Relaxed structures: I4/mmm WSi2(110) on Fddd TiGe2(010)

4 cells of WSi2(110) on 3 of TiGe2(010), with [1-1-1] along [30-1]; the film is strained by −3.5% and −3.5% in the plane and +0.9% along its normal. The learned potential PET-MAD placed the film on the substrate, for up to three pairs of terminations. DFT then relaxed up to 6 Å on each side of the interface, with the rest of the substrate held and the rest of the film rigid, and the same atoms of each slab alone.

The strained slab of I4/mmm WSi2(110) alone (48 Si and 24 W atoms), relaxed in r2SCAN+rVV10:
72
Lattice="7.5235 4.3698 0 -7.5235 4.3698 0 0 0 25.6" pbc="T T F"
Si -0.741 0.929 7.006
Si -4.502 3.114 7.006
Si -2.012 3.113 7.007
Si 3.021 3.114 7.006
Si -5.774 5.298 7.007
Si -0.741 5.299 7.006
Si 1.749 5.298 7.007
Si -2.012 7.482 7.007
W 0.505 3.113 7.162
W -3.257 5.298 7.162
W 4.266 5.298 7.162
W 0.505 7.483 7.162
Si -0.744 3.114 9.333
Si 1.753 3.113 9.333
Si -4.506 5.298 9.333
Si -2.009 5.298 9.333
Si 3.017 5.298 9.333
Si 5.515 5.298 9.333
Si -0.744 7.483 9.333
Si 1.753 7.483 9.333
W 0.504 0.929 9.383
W -3.257 3.114 9.383
W 4.266 3.114 9.383
W 0.504 5.298 9.383
Si -0.751 0.929 11.643
Si -4.513 3.114 11.643
Si -2.005 3.114 11.643
W 0.503 3.113 11.647
Si 3.011 3.114 11.643
Si -5.766 5.298 11.643
W -3.259 5.298 11.647
Si -0.751 5.298 11.643
Si 1.757 5.298 11.643
W 4.265 5.298 11.647
Si -2.005 7.483 11.643
W 0.503 7.483 11.647
W 0.502 0.929 13.935
W -3.26 3.114 13.935
Si -0.75 3.113 13.935
Si 1.755 3.112 13.936
W 4.264 3.114 13.935
Si -4.512 5.298 13.935
Si -2.007 5.297 13.936
W 0.502 5.298 13.935
Si 3.011 5.298 13.935
Si 5.517 5.297 13.936
Si -0.75 7.483 13.935
Si 1.755 7.482 13.936
Si -0.758 0.931 16.242
Si -4.52 3.116 16.242
Si -1.998 3.114 16.241
W 0.503 3.115 16.163
Si 3.004 3.116 16.242
Si -5.759 5.299 16.241
W -3.259 5.3 16.163
Si -0.758 5.301 16.242
Si 1.764 5.299 16.241
W 4.265 5.3 16.163
Si -1.998 7.484 16.241
W 0.503 7.485 16.163
W 0.503 0.927 18.395
W -3.259 3.112 18.395
W 4.264 3.112 18.395
W 0.503 5.297 18.395
Si -0.73 3.114 18.595
Si 1.732 3.112 18.595
Si -4.492 5.299 18.595
Si -2.03 5.297 18.595
Si 3.031 5.299 18.595
Si 5.494 5.297 18.595
Si -0.73 7.484 18.595
Si 1.732 7.482 18.595
